Relaxed point defects in Ag2MgGeS4 (I-4)

Each is one defect in a periodic cell, named by the atoms that it adds and removes. Nearby atoms may have rearranged, and its site needn't be the most stable one. Unless it was free, the lattice is the bulk crystal's, which may come from another functional.

One S vacancy (Ag12Ge6Mg6S23, charge +2), loosely relaxed in r2SCAN+rVV10:
47
Lattice="2.8645 -8.5934 -5.375 2.8645 8.5934 -5.375 8.5934 -2.8645 5.375" pbc="T T T"
Ag 5.621 -3.31 -7.923
Ag 5.28 3.139 -7.61
Mg 8.889 -0.511 -7.518
S 4.421 1.083 -6.726
S 6.916 -1.463 -6.641
S 4.102 -4.564 -6.38
Ge 6.145 -5.123 -5.927
Ag 2.983 2.85 -5.545
Ag 8.713 -2.856 -5.391
Ge 5.743 -0.056 -5.353
S 7.094 1.291 -4.228
S 7.024 -4.388 -4.085
S 10.288 -1.321 -4.103
S 4.495 4.378 -4.093
S 12.721 -4.641 -3.963
S 4.458 -1.232 -3.978
Ag 8.645 -5.813 -2.758
Mg 5.899 2.828 -2.809
Mg 11.435 -2.972 -2.74
Mg 5.675 -2.865 -2.707
Ag 8.621 -0.015 -2.718
Ag 2.751 0.12 -2.684
S 7.256 -1.617 -1.373
S 4.225 1.701 -1.379
S 9.83 -4.13 -1.345
S 9.964 1.597 -1.338
S 7.341 4.109 -1.305
S 9.99 -9.798 -1.238
S 7.311 -7.323 -1.243
S 4.174 -4.072 -1.225
S 1.509 -1.515 -1.245
Ag 11.013 5.406 -0.228
Ge 8.566 -2.828 -0.052
Ag 5.753 -0.052 -0.086
Ag 5.822 -5.635 0.026
Ge 2.825 -2.799 0.02
Ge 8.612 2.775 -0.03
Ge 8.673 -8.534 0.054
Ag 11.388 -5.434 0.113
S 9.884 -1.477 1.141
S 4.076 -1.402 1.225
S 7.3 1.456 1.189
S 9.912 -7.167 1.292
S 7.319 -4.075 1.31
Mg 8.598 -0.044 2.581
Mg 8.585 -5.642 2.668
Ag 5.675 -2.689 2.696

One S vacancy (Ag12Ge6Mg6S23, charge -2), loosely relaxed in r2SCAN+rVV10:
47
Lattice="2.8645 -8.5934 -5.375 2.8645 8.5934 -5.375 8.5934 -2.8645 5.375" pbc="T T T"
Ag 5.739 -2.539 -8.237
Mg 8.228 0.002 -8.208
S 4.423 -4.247 -6.894
S 4.487 1.307 -6.696
S 7.09 -1.319 -6.477
Ag 2.869 2.76 -5.373
Ge 5.725 5.654 -5.409
Ag 8.777 -2.945 -5.311
Ge 5.693 -0.013 -5.349
Ge 5.376 -5.568 -5.159
Ag 3.406 -8.507 -4.817
S 12.654 -4.246 -4.294
S 7.023 -4.236 -4.089
S 4.388 -1.317 -4.08
S 10.229 -1.294 -4.069
S 6.913 1.358 -4.058
S 4.419 4.399 -4.099
Ag 3.581 -6.402 -3.152
Ag 8.479 -5.688 -2.668
Mg 5.72 -2.834 -2.672
Mg 11.507 -2.839 -2.676
Ag 8.561 0.018 -2.682
Ag 2.915 0.074 -2.589
Mg 5.56 2.818 -2.608
S 7.24 -7.494 -1.39
S 4.096 -4.212 -1.433
S 7.278 4.088 -1.434
S 9.926 -4.082 -1.277
S 9.937 1.605 -1.264
S 10.087 -9.868 -1.181
S 1.525 -1.61 -1.239
S 7.217 -1.574 -1.21
S 4.037 1.726 -1.111
Ag 5.688 -5.817 -0.211
Ag 11.413 -5.829 -0.061
Ge 8.647 -8.613 -0.021
Ge 8.569 -2.868 0.013
Ag 5.539 0.006 -0.019
Ge 8.543 2.878 -0.039
S 7.32 -4.278 1.224
S 7.253 1.552 1.222
S 4.043 -1.605 1.329
S 9.789 -1.545 1.33
S 9.937 -7.389 1.35
Mg 8.643 -5.77 2.672
Ag 5.863 -2.761 2.702
Mg 8.569 0.118 2.685

One S vacancy (Ag12Ge6Mg6S23, charge -4), relaxed in r2SCAN+rVV10:
47
Lattice="2.8645 -8.5934 -5.375 2.8645 8.5934 -5.375 8.5934 -2.8645 5.375" pbc="T T T"
Ag 6.036 2.338 -8.261
Mg 8.007 0.253 -8.189
Ag 5.655 -2.659 -8.082
S 4.365 -4.413 -6.845
S 7.073 -1.304 -6.501
S 4.371 1.208 -6.515
Ag 8.352 2.791 -5.582
Ag 2.882 2.962 -5.385
Ge 5.473 -5.915 -5.345
Ge 5.693 -0.085 -5.281
Ag 8.773 -2.863 -5.171
Ag 3.463 -8.019 -4.89
S 6.936 -4.341 -4.259
S 12.749 -4.259 -4.254
S 4.425 -1.444 -4.052
S 10.363 -1.3 -4.07
S 4.47 4.467 -4.054
S 6.963 1.265 -4.011
Ag 8.439 -5.766 -2.801
Mg 5.763 -2.984 -2.699
Mg 11.5 -2.882 -2.69
Ag 8.689 -0.079 -2.69
Ag 2.838 -0.05 -2.688
Mg 5.723 2.88 -2.693
S 6.881 -7.273 -1.569
S 4.23 1.6 -1.397
S 7.297 4.143 -1.357
S 10.331 -10.124 -1.252
S 9.931 -4.222 -1.325
S 4.077 -4.068 -1.3
S 7.231 -1.655 -1.257
S 9.928 1.665 -1.305
S 1.435 -1.405 -1.067
Ge 8.8 -8.439 -0.181
Ge 8.598 -2.957 -0.054
Ag 11.388 -5.959 0.036
Ge 2.848 -2.758 0.038
Ag 5.566 -0.041 -0.002
Ge 8.578 2.9 0.016
S 7.336 -4.3 1.198
S 9.871 -1.584 1.165
S 7.305 1.48 1.229
S 3.973 -1.443 1.449
S 10.041 -7.292 1.688
Mg 8.597 -0.065 2.636
Ag 5.846 -2.729 2.658
Mg 8.703 -5.64 2.759

One S vacancy (Ag12Ge6Mg6S23, charge -3, atomic moments summing to 0.7 μB), relaxed in r2SCAN+rVV10:
47
Lattice="2.8645 -8.5934 -5.375 2.8645 8.5934 -5.375 8.5934 -2.8645 5.375" pbc="T T T"
Ag 5.755 -2.551 -8.212
Mg 8.228 0.086 -8.092
S 4.396 -4.263 -6.905
S 4.407 1.256 -6.606
S 7.076 -1.321 -6.442
Ge 5.426 -5.744 -5.306
Ag 8.81 -2.925 -5.309
Ge 5.666 -0.042 -5.307
Ag 2.881 2.838 -5.293
Ag 3.43 -8.312 -4.759
S 12.65 -4.249 -4.263
S 7.04 -4.332 -4.223
S 6.933 1.341 -4.074
S 4.437 4.463 -4.1
S 4.393 -1.362 -4.034
S 10.243 -1.297 -4.024
Ag 3.709 -6.374 -2.968
Mg 5.741 -2.981 -2.751
Ag 8.459 -5.712 -2.711
Ag 8.542 0.014 -2.655
Mg 5.622 2.887 -2.699
Mg 11.486 -2.877 -2.641
Ag 2.813 0.011 -2.621
S 4.117 -4.311 -1.572
S 7.325 4.106 -1.435
S 7.304 -7.478 -1.313
S 9.892 -4.127 -1.257
S 7.166 -1.624 -1.27
S 9.93 1.606 -1.268
S 4.146 1.659 -1.3
S 1.312 -1.44 -1.197
S 10.128 -9.873 -1.095
Ag 5.616 -5.877 -0.334
Ge 2.885 -2.786 -0.079
Ag 11.424 -5.858 -0.006
Ge 8.516 -2.879 -0.01
Ag 5.525 -0.019 0.01
Ge 8.559 2.882 -0.028
Ge 8.685 -8.592 0.057
S 7.229 -4.262 1.183
S 7.252 1.54 1.201
S 9.741 -1.537 1.281
S 9.92 -7.347 1.442
S 4.032 -1.436 1.485
Mg 8.583 -5.676 2.682
Ag 5.869 -2.674 2.702
Mg 8.544 0.098 2.687

One S vacancy (Ag12Ge6Mg6S23, charge -1, atomic moments summing to 0.6 μB), relaxed in r2SCAN+rVV10:
47
Lattice="2.8645 -8.5934 -5.375 2.8645 8.5934 -5.375 8.5934 -2.8645 5.375" pbc="T T T"
Mg 8.272 0.045 -8.239
Ag 5.745 -2.766 -8.091
S 4.583 1.343 -6.81
S 4.392 -4.381 -6.688
S 7.088 -1.268 -6.556
Ge 5.72 0.033 -5.379
Ag 2.929 2.75 -5.447
Ge 5.708 5.66 -5.394
Ag 8.686 -2.918 -5.348
Ge 5.438 -5.665 -5.075
Ag 3.204 -8.481 -4.992
S 6.962 -4.25 -4.067
S 12.693 -4.349 -4.138
S 10.196 -1.302 -4.087
S 4.395 -1.247 -4.111
S 6.927 1.387 -4.065
S 4.434 4.358 -4.092
Ag 3.513 -6.341 -3.288
Ag 8.5 -5.663 -2.669
Mg 5.683 -2.778 -2.664
Mg 11.498 -2.809 -2.682
Ag 8.566 0.048 -2.684
Ag 2.873 0.085 -2.582
Mg 5.584 2.815 -2.561
S 7.228 -7.447 -1.384
S 4.085 -4.171 -1.426
S 9.928 -4.056 -1.281
S 9.945 1.612 -1.252
S 7.282 4.086 -1.343
S 10.026 -9.896 -1.184
S 1.504 -1.596 -1.22
S 7.225 -1.552 -1.22
S 4.03 1.694 -1.061
Ag 5.685 -5.752 -0.162
Ge 8.606 -8.606 -0.023
Ag 11.381 -5.768 -0.011
Ge 8.575 -2.841 0.011
Ag 5.608 0.02 0.043
Ge 8.58 2.864 0.007
S 7.33 -4.242 1.236
S 9.913 -7.396 1.347
S 4.02 -1.576 1.328
S 9.83 -1.511 1.294
S 7.296 1.559 1.291
Mg 8.633 -5.758 2.673
Ag 5.796 -2.802 2.69
Mg 8.584 0.058 2.72

One S vacancy (Ag12Ge6Mg6S23, charge +1, atomic moments summing to 0.7 μB), loosely relaxed in r2SCAN+rVV10:
47
Lattice="2.8645 -8.5934 -5.375 2.8645 8.5934 -5.375 8.5934 -2.8645 5.375" pbc="T T T"
Ag 5.488 -3.197 -7.998
Ag 5.312 3.134 -7.664
Mg 8.871 -0.527 -7.543
S 4.415 1.106 -6.748
S 6.901 -1.451 -6.639
S 4.177 -4.69 -6.317
Ge 6.393 -4.927 -6.058
Ag 2.98 2.857 -5.528
Ag 2.952 -2.678 -5.383
Ge 5.743 -0.029 -5.366
Ge 5.689 5.765 -5.354
Ag 8.572 -2.97 -5.264
S 7.093 1.323 -4.244
S 10.225 -1.343 -4.131
S 4.481 4.39 -4.09
S 12.677 -4.538 -4.036
S 4.463 -1.216 -4.001
S 6.912 -4.517 -3.92
Mg 5.815 2.768 -2.788
Ag 8.694 -5.81 -2.74
Mg 11.386 -2.948 -2.724
Mg 5.707 -2.828 -2.711
Ag 8.594 -0.018 -2.718
Ag 2.764 0.138 -2.661
S 9.954 -9.791 -1.278
S 7.304 -7.342 -1.255
S 4.186 -4.058 -1.256
S 9.868 -4.139 -1.274
S 7.259 -1.599 -1.317
S 1.526 -1.547 -1.272
S 4.247 1.627 -1.325
S 9.95 1.602 -1.337
S 7.27 4.093 -1.306
Ag 11.084 5.464 -0.282
Ag 5.756 0.017 -0.074
Ag 5.833 -5.612 -0.019
Ge 8.579 -2.826 -0.019
Ge 8.589 2.801 -0.047
Ge 8.647 -8.557 0.052
S 9.89 -1.473 1.169
S 4.083 -1.425 1.217
S 7.358 1.465 1.226
S 9.89 -7.172 1.26
S 7.318 -4.081 1.33
Mg 8.663 -0.007 2.647
Mg 8.586 -5.665 2.662
Ag 5.643 -2.738 2.719

One S vacancy (Ag24Ge12Mg12S47), relaxed in r2SCAN+rVV10:
95
Lattice="-8.5934 -8.5934 -5.375 -8.5934 8.5934 5.375 -5.729 5.729 -10.7499" pbc="T T T"
Ag -13.674 -0.703 -14.147
S -15.368 -1.536 -12.3
S -13.15 1.547 -12.224
S -12.926 -4.119 -12.052
S -18.719 1.654 -12.027
Ag -17.069 -0.099 -10.954
Ag -11.556 0.093 -10.909
Ge -14.259 -2.837 -10.813
Ge -14.346 2.809 -10.814
Ag -5.886 5.644 -10.763
Ge -8.616 2.843 -10.721
Ge -20.066 2.882 -10.734
S -9.879 -4.191 -9.493
S -13.038 -1.511 -9.487
S -15.611 1.491 -9.525
S -9.885 1.479 -9.493
S -13.072 4.107 -9.503
S -9.868 7.241 -9.472
S -15.556 7.278 -9.463
S -7.38 4.116 -9.362
S -18.871 4.245 -9.434
Mg -14.332 -0.004 -8.072
Ag -17.178 2.879 -8.115
Mg -14.311 5.682 -8.102
Mg -20.141 5.848 -8.11
Ag -17.19 8.669 -8.116
Ag -11.413 -2.797 -8.027
Mg -8.599 -0.005 -8.045
Ag -11.437 2.841 -8.028
Ag -5.664 2.809 -8.018
Mg -8.571 5.773 -8.028
Ag -11.444 8.589 -8.021
S -15.86 -1.264 -6.656
S -15.875 4.475 -6.668
S -12.798 6.944 -6.665
S -18.528 7.017 -6.704
S -10.078 -6.965 -6.61
S -12.727 -4.447 -6.612
S -10.107 -1.216 -6.563
S -12.814 1.248 -6.627
S -7.079 1.26 -6.613
S -10.105 4.479 -6.64
S -15.848 10.223 -6.633
Ge -17.226 5.733 -5.408
Ge -11.456 5.72 -5.366
Ag -14.358 8.542 -5.382
Ge -11.435 -5.733 -5.314
Ag -14.323 -2.85 -5.349
Ag -8.68 -2.918 -5.303
Ge -11.486 0.022 -5.316
Ge -5.738 0.007 -5.34
Ag -8.66 2.802 -5.313
Ag -14.331 2.894 -5.339
S -6.977 4.471 -4.17
S -10.154 7.102 -4.183
S -6.994 -1.319 -4.07
S -15.938 1.319 -4.075
S -4.478 1.344 -4.055
S -15.968 7.026 -4.085
S -12.709 10.09 -4.12
S -12.701 -1.355 -4.044
S -10.314 1.376 -3.983
S -12.717 4.425 -4.044
S -10.092 -4.603 -3.931
Mg -11.381 -2.904 -2.697
Ag -8.6 0.035 -2.693
Ag -2.834 0.014 -2.659
Mg -17.173 2.91 -2.691
Mg -5.711 2.964 -2.699
Ag -8.641 5.731 -2.692
Mg -11.43 8.575 -2.704
Mg -5.748 -2.842 -2.619
Ag -14.26 0.037 -2.65
Ag -14.365 5.702 -2.602
Mg -11.631 2.848 -2.512
S -9.941 -1.578 -1.263
S -7.259 1.689 -1.306
S -9.953 4.125 -1.271
S -12.997 7.372 -1.27
S -9.897 9.837 -1.309
S -4.19 -1.592 -1.239
S -15.705 4.117 -1.198
S -13.183 1.639 -1.054
Ag -11.483 0.029 -0.001
Ag -5.817 0.022 -0.017
Ge -8.593 2.899 0.013
Ag -11.541 5.677 0.016
Ge -8.591 8.591 0.004
Ag -11.442 11.387 0.009
Ge -14.636 2.784 0.317
S -13.174 4.209 1.323
S -7.339 4.214 1.312
S -9.87 7.258 1.26
Mg -8.603 5.766 2.705
S -7.093 7.045 4.154
